Relaxed structures from a DFT study of an O vacancy near the interface of amorphous Al2O3 on ZnO(11-20)

They can include metastable forms and reference structures, such as a clean host or a free molecule. Learned potentials proposed many of the starting structures, and made any amorphous part.

A reaction's end (Al50HO138Zn64, charge +1), relaxed in HSE06:
253
Lattice="11.2082 0 0 0 10.4233 0 0 0 24.4161" pbc="T T T"
Zn 7.526 2.713 0.23
O 3.944 7.173 0.499
O 9.676 1.751 0.576
Zn 3.835 5.167 0.594
O 7.555 10.047 0.582
Zn 9.55 10.217 0.574
O 1.863 4.637 0.74
O 7.56 4.6 0.729
O 3.778 2.093 0.829
Zn 1.856 2.63 0.771
O 9.473 7.291 0.822
Zn 1.991 7.926 0.756
Zn 7.632 7.926 0.783
O 2.005 9.82 0.831
Zn 3.749 0.082 0.905
Zn 9.317 5.252 0.903
O 6.711 2.091 2.217
Zn 10.345 2.539 2.248
Zn 4.824 7.825 2.235
Zn 6.725 0.14 2.285
O 4.724 4.665 2.282
Zn 6.634 5.211 2.256
O 6.68 7.216 2.338
O 4.869 9.814 2.335
O 10.377 9.79 2.343
O 1.039 1.99 2.386
Zn 4.87 2.693 2.381
O 10.403 4.542 2.367
O 1.121 7.196 2.431
Zn 10.476 7.833 2.409
Zn 1.03 10.422 2.354
Zn 1.035 5.24 2.452
Zn 3.901 0.005 3.949
O 9.479 1.987 3.938
Zn 7.619 2.648 3.852
O 7.588 4.624 3.936
Zn 3.868 5.247 3.943
O 3.919 7.229 3.909
Zn 7.625 7.832 3.919
O 7.61 9.816 3.912
Zn 9.483 0.007 3.959
O 3.903 1.991 3.955
Zn 2.022 2.591 3.979
O 2.018 4.575 4.005
Zn 9.466 5.194 3.986
O 9.491 7.183 4.009
Zn 2.051 7.857 4.009
O 2.025 9.827 3.998
Zn 6.702 0.041 5.528
O 6.719 2.014 5.538
Zn 10.435 2.594 5.546
Zn 6.682 5.205 5.548
Zn 4.828 7.834 5.544
O 1.098 1.977 5.617
Zn 4.836 2.613 5.565
O 4.812 4.599 5.564
O 10.428 4.578 5.599
Zn 1.094 5.191 5.625
O 1.132 7.178 5.636
O 6.698 7.196 5.588
Zn 10.484 7.806 5.582
O 4.847 9.805 5.569
O 10.425 9.787 5.596
Zn 1.094 10.421 5.61
Zn 7.785 7.891 6.983
Zn 9.541 0.003 7.239
O 3.927 1.968 7.197
O 9.524 1.976 7.202
Zn 2.046 2.58 7.233
Zn 7.66 2.606 7.155
O 2.038 4.564 7.241
O 7.627 4.615 7.187
Zn 3.894 5.19 7.193
Zn 9.529 5.162 7.24
O 3.955 7.178 7.208
O 9.527 7.158 7.229
O 2.047 9.773 7.22
O 7.651 9.792 7.163
Zn 3.912 10.41 7.184
Zn 2.058 7.795 7.255
O 6.758 1.953 8.796
Zn 10.48 2.537 8.834
Zn 4.885 2.586 8.795
O 4.853 4.586 8.824
Zn 6.704 5.161 8.794
Zn 4.84 7.786 8.826
Zn 10.485 7.779 8.838
O 4.887 9.732 8.778
Zn 1.112 10.391 8.844
Zn 6.741 10.401 8.809
O 1.15 1.949 8.88
O 10.453 4.522 8.854
Zn 1.117 5.143 8.884
O 1.138 7.134 8.884
O 10.451 9.751 8.859
H 6.65 7.102 8.996
O 7.651 4.538 10.344
O 3.997 1.947 10.409
Zn 7.728 2.537 10.404
O 3.982 7.125 10.434
O 9.528 7.081 10.412
O 2.059 9.716 10.409
O 7.675 9.658 10.36
Zn 3.907 10.387 10.382
O 9.577 1.842 10.454
Zn 2.117 2.54 10.513
O 2.047 4.537 10.503
Zn 3.909 5.138 10.473
Zn 9.547 5.08 10.52
Zn 2.094 7.754 10.486
Zn 7.712 7.738 10.593
Zn 9.565 10.27 10.568
O 4.922 9.732 11.927
Zn 10.639 2.36 12.04
O 6.799 1.837 12.051
Zn 4.886 2.496 12.101
O 10.529 4.34 12.083
O 4.89 4.52 12.113
Zn 6.789 5.076 12.055
Zn 10.464 7.607 12.096
Zn 4.862 7.751 12.105
Zn 6.801 10.236 12.104
O 1.312 1.78 12.16
Zn 1.158 5.08 12.242
O 6.729 7.07 12.246
O 1.218 7.15 12.235
O 10.524 9.587 12.203
Zn 1.203 10.236 12.162
O 8.023 4.113 13.123
O 9.211 6.485 13.173
O 8.085 9.236 13.156
O 2.672 9.393 13.213
O 9.303 1.52 13.421
O 3.733 1.597 13.387
Al 7.766 2.44 13.449
O 2.46 4.159 13.404
O 3.74 6.775 13.409
Al 4.15 10.317 13.52
Al 3.986 5.022 13.63
Al 7.874 7.551 13.607
Al 2.277 7.75 13.593
Al 9.667 4.81 13.653
Al 2.184 2.381 13.8
Al 9.582 9.928 13.914
O 0.56 2.865 14.364
O 0.201 5.547 14.35
O 5.557 9.98 14.439
O 11.087 0.247 14.611
O 6.782 2 14.827
O 9.903 8.306 14.828
Al 10.386 1.935 14.853
O 4.916 4.21 14.866
O 9.511 3.695 15.08
O 1.343 8.122 15.089
Al 11.136 7.065 15.17
Al 1.274 4.342 15.296
O 7.504 7.302 15.334
Al 6.784 0.272 15.395
O 8.544 10.38 15.506
O 2.414 0.386 15.694
O 2.745 5.544 15.693
Al 0.983 9.86 15.716
O 2.512 2.982 15.765
Al 6.148 3.214 15.964
Al 3.774 4.145 16.267
O 6.861 4.846 16.261
O 4.968 7.704 16.329
Al 8.952 7.775 16.29
Al 6.288 6.51 16.442
O 10.128 1.812 16.609
O 10.289 6.646 16.648
Al 9.972 3.57 16.785
Al 3.156 1.502 16.858
O 4.64 2.68 16.937
O 0.358 4.37 16.867
Al 3.439 6.739 16.98
O 6.327 0.074 17.071
Al 9.442 0.176 17.084
O 11.085 9.73 17.204
O 7.266 2.739 17.358
O 4.546 5.37 17.466
Al 5.017 9.118 17.622
O 1.724 6.814 17.716
O 8.698 8.795 17.675
O 3.917 0.054 17.828
Al 7.424 4.562 17.917
Al 0.181 5.906 17.984
O 7.207 6.583 17.995
O 9.19 4.425 18.142
Al 7.024 1.255 18.233
O 2.151 1.607 18.432
O 3.865 7.891 18.402
O 8.674 0.732 18.619
O 2.776 4.16 18.87
Al 7.58 8.088 18.87
Al 11.099 9.039 18.86
Al 4.501 4.491 19.034
Al 1.324 3.055 19.113
O 10.689 7.315 19.121
Al 2.346 7.658 19.138
O 6.133 9.098 19.135
Al 2.829 0.142 19.183
O 6.257 4.171 19.23
O 1.628 9.252 19.294
O 10.867 2.391 19.365
O 0.384 4.751 19.398
Al 9.967 3.95 19.736
O 6.287 1.473 19.915
Al 9.684 1.267 20.08
O 10.386 9.956 20.194
O 8.643 2.779 20.302
Al 5.722 10.255 20.436
Al 6.97 3.132 20.507
O 2.175 6.648 20.48
O 8.149 7.729 20.49
Al 9.797 6.963 20.634
O 3.918 10.31 20.638
Al 2.328 4.815 20.669
O 4.19 4.737 20.776
O 1.769 3.052 20.878
O 9.47 5.236 20.889
O 6.876 4.373 21.797
O 11.028 7.626 21.763
O 6.637 9.649 21.822
O 1.385 0.167 22.021
O 10.141 1.185 21.966
Al 10.879 9.944 21.954
Al 5.286 5.077 22.093
O 5.457 6.836 22.136
Al 1.603 7.104 22.131
Al 7.097 7.781 22.098
Al 1.651 1.968 22.199
Al 3.142 10.115 22.317
O 1.839 5.287 22.362
Al 8.647 4.945 22.478
O 2.935 8.279 22.518
O 3.305 1.573 22.709
O 8.471 6.785 22.774
O 8.794 3.316 23.106
Al 10.125 2.278 23.362
Al 4.577 7.924 23.386
O 10.17 9.227 23.43
O 0.681 2.752 23.496
O 4.633 4.166 23.49
Al 10.227 7.367 23.533
O 6.125 1.569 23.632
O 10.312 5.331 23.579
O 4.516 9.811 23.558
Al 6.36 10.158 23.588
Al 4.556 2.392 23.657
Al 0.852 5.114 23.764
O 6.386 8.25 23.785
O 0.878 7.004 23.903

A reaction's end (Al50HO138Zn64, charge +1), relaxed in HSE06:
253
Lattice="11.2082 0 0 0 10.4233 0 0 0 24.4161" pbc="T T T"
Zn 7.531 2.715 0.239
O 3.956 7.175 0.509
O 9.686 1.752 0.58
Zn 3.846 5.168 0.603
O 7.565 10.05 0.58
Zn 9.561 10.218 0.575
O 1.874 4.639 0.746
O 7.567 4.604 0.737
O 3.789 2.093 0.835
Zn 1.867 2.633 0.777
O 9.481 7.293 0.822
Zn 2.001 7.926 0.76
Zn 7.639 7.929 0.79
O 2.017 9.821 0.831
Zn 3.761 0.081 0.911
Zn 9.325 5.254 0.906
O 6.726 2.094 2.22
Zn 4.842 7.826 2.247
Zn 6.741 0.142 2.287
Zn 10.357 2.542 2.25
O 4.737 4.668 2.291
Zn 6.65 5.218 2.269
O 4.883 9.816 2.34
O 10.394 9.792 2.34
Zn 1.046 0.001 2.358
O 1.053 1.992 2.392
Zn 4.885 2.696 2.384
O 10.415 4.545 2.368
O 1.138 7.2 2.44
O 6.699 7.223 2.354
Zn 10.491 7.835 2.407
Zn 1.047 5.243 2.459
O 9.495 1.99 3.94
Zn 7.632 2.648 3.86
O 7.604 4.626 3.947
O 3.935 7.227 3.927
Zn 7.653 7.839 3.941
O 7.631 9.823 3.908
Zn 3.923 0.011 3.957
Zn 9.504 0.01 3.959
O 3.921 1.999 3.963
Zn 2.037 2.595 3.983
O 2.031 4.58 4.013
Zn 3.882 5.244 3.954
Zn 9.483 5.196 3.992
O 9.521 7.184 4.011
Zn 2.066 7.862 4.019
O 2.047 9.832 4
Zn 6.731 0.03 5.536
O 6.733 2.01 5.543
Zn 10.453 2.594 5.548
Zn 4.849 7.828 5.545
Zn 1.121 0.003 5.614
O 1.119 1.983 5.625
Zn 4.856 2.622 5.574
O 4.826 4.613 5.583
O 10.454 4.578 5.603
Zn 1.117 5.202 5.639
Zn 6.701 5.219 5.558
O 6.724 7.211 5.599
Zn 10.515 7.81 5.584
O 4.866 9.799 5.575
O 10.457 9.792 5.589
O 1.18 7.189 5.667
Zn 7.769 7.815 7.117
O 3.946 1.967 7.204
O 9.529 1.973 7.196
Zn 2.07 2.592 7.236
Zn 7.67 2.638 7.155
O 7.628 4.631 7.205
Zn 3.932 5.211 7.223
Zn 9.534 5.158 7.236
O 9.562 7.151 7.206
O 2.077 9.779 7.227
O 7.674 9.769 7.157
Zn 3.943 10.407 7.195
Zn 9.55 10.419 7.222
O 2.072 4.581 7.256
O 4.044 7.212 7.324
Zn 2.118 7.808 7.288
Zn 5.531 7.847 8.482
Zn 6.799 0.019 8.8
O 6.775 1.967 8.79
Zn 10.476 2.536 8.828
Zn 4.912 2.597 8.794
Zn 6.709 5.35 8.789
Zn 10.474 7.775 8.825
O 4.95 9.697 8.763
Zn 1.111 10.398 8.829
O 1.149 1.949 8.866
O 10.454 4.52 8.854
O 4.875 4.593 8.855
Zn 1.114 5.133 8.887
O 1.137 7.131 8.886
O 10.46 9.748 8.852
H 3.848 7.176 9.523
O 7.636 4.562 10.314
Zn 3.923 10.346 10.339
O 9.571 1.843 10.448
O 3.996 1.924 10.394
Zn 7.728 2.57 10.395
O 9.496 7.092 10.394
Zn 7.618 7.694 10.361
O 2.05 9.732 10.412
O 7.689 9.656 10.35
Zn 2.102 2.491 10.512
O 2.006 4.492 10.515
Zn 3.882 4.971 10.495
Zn 9.53 5.093 10.506
O 3.782 7.03 10.475
Zn 1.884 7.802 10.551
Zn 9.563 10.265 10.559
O 4.911 9.714 11.914
O 6.792 1.821 12.032
Zn 10.619 2.362 12.037
Zn 6.785 5.082 12.028
Zn 4.885 2.462 12.097
O 10.498 4.34 12.082
O 4.884 4.494 12.122
Zn 10.379 7.614 12.101
Zn 4.871 7.763 12.122
Zn 6.808 10.216 12.064
O 1.293 1.776 12.17
O 6.7 7.072 12.205
O 10.511 9.587 12.202
Zn 1.183 10.244 12.185
Zn 1.125 5.062 12.255
O 1.152 7.145 12.272
O 7.995 4.101 13.115
O 9.167 6.475 13.177
O 8.065 9.238 13.167
O 2.661 9.376 13.203
O 9.289 1.516 13.419
O 3.717 1.585 13.381
Al 7.746 2.426 13.437
O 2.446 4.151 13.402
O 3.717 6.765 13.358
Al 4.135 10.306 13.514
Al 3.971 5.012 13.631
Al 7.827 7.549 13.575
Al 2.256 7.74 13.599
Al 9.633 4.805 13.651
Al 2.172 2.373 13.811
Al 9.567 9.925 13.915
O 0.186 5.544 14.348
O 0.546 2.863 14.367
O 5.533 9.96 14.439
O 11.076 0.245 14.607
Al 10.37 1.933 14.85
O 6.763 1.985 14.816
O 9.907 8.306 14.822
O 4.907 4.205 14.862
O 9.493 3.692 15.078
O 1.34 8.119 15.1
Al 11.129 7.062 15.17
Al 1.26 4.34 15.292
O 7.488 7.305 15.317
Al 6.769 0.257 15.385
O 8.534 10.375 15.507
O 2.397 0.394 15.682
O 2.745 5.547 15.673
Al 0.969 9.86 15.717
O 2.5 2.985 15.765
Al 6.139 3.205 15.956
Al 3.767 4.142 16.264
O 6.85 4.841 16.255
O 4.957 7.694 16.322
Al 8.94 7.778 16.272
Al 6.285 6.508 16.431
O 10.116 1.81 16.606
O 10.275 6.646 16.645
Al 9.962 3.568 16.781
Al 3.147 1.498 16.856
O 4.63 2.672 16.928
O 0.346 4.372 16.86
Al 3.432 6.734 16.977
O 6.316 0.066 17.065
Al 9.431 0.172 17.084
O 11.078 9.731 17.206
O 7.256 2.732 17.35
O 4.53 5.361 17.465
Al 5.01 9.113 17.619
O 1.718 6.805 17.713
O 8.687 8.79 17.666
O 3.903 0.045 17.819
Al 7.414 4.557 17.91
Al 0.17 5.905 17.981
O 7.197 6.579 17.987
O 9.178 4.419 18.14
Al 7.015 1.248 18.227
O 2.147 1.606 18.434
O 3.859 7.885 18.399
O 8.666 0.727 18.619
O 2.771 4.157 18.88
Al 7.575 8.082 18.864
Al 11.094 9.038 18.862
Al 4.495 4.489 19.036
Al 1.318 3.053 19.119
O 10.684 7.315 19.121
Al 2.339 7.65 19.135
O 6.127 9.094 19.132
Al 2.824 0.138 19.183
O 6.25 4.166 19.226
O 1.623 9.247 19.293
O 10.861 2.387 19.364
O 0.373 4.747 19.391
Al 9.96 3.946 19.733
O 6.281 1.469 19.911
Al 9.679 1.265 20.08
O 10.383 9.955 20.198
O 8.638 2.775 20.302
Al 5.721 10.251 20.434
Al 6.965 3.128 20.505
O 2.173 6.644 20.481
O 8.146 7.725 20.485
Al 9.795 6.959 20.637
O 3.916 10.307 20.637
Al 2.332 4.812 20.676
O 4.192 4.735 20.779
O 1.762 3.053 20.884
O 9.467 5.231 20.888
O 6.876 4.369 21.795
O 11.031 7.616 21.764
O 6.639 9.648 21.82
O 1.389 0.167 22.023
O 10.146 1.19 21.969
Al 10.881 9.951 21.956
Al 5.289 5.076 22.096
O 5.461 6.835 22.141
Al 1.607 7.102 22.134
Al 7.1 7.779 22.098
Al 1.654 1.968 22.205
Al 3.146 10.114 22.32
O 1.848 5.287 22.368
Al 8.65 4.942 22.479
O 2.94 8.277 22.523
O 3.309 1.574 22.712
O 8.476 6.784 22.771
O 8.795 3.317 23.111
Al 10.13 2.282 23.366
Al 4.583 7.924 23.392
O 10.176 9.227 23.428
O 0.687 2.755 23.502
O 4.638 4.166 23.495
Al 10.233 7.365 23.533
O 6.131 1.569 23.634
O 10.319 5.33 23.581
O 4.522 9.81 23.559
Al 6.368 10.159 23.589
Al 4.562 2.391 23.661
Al 0.859 5.112 23.77
O 6.394 8.25 23.788
O 0.884 7.004 23.908
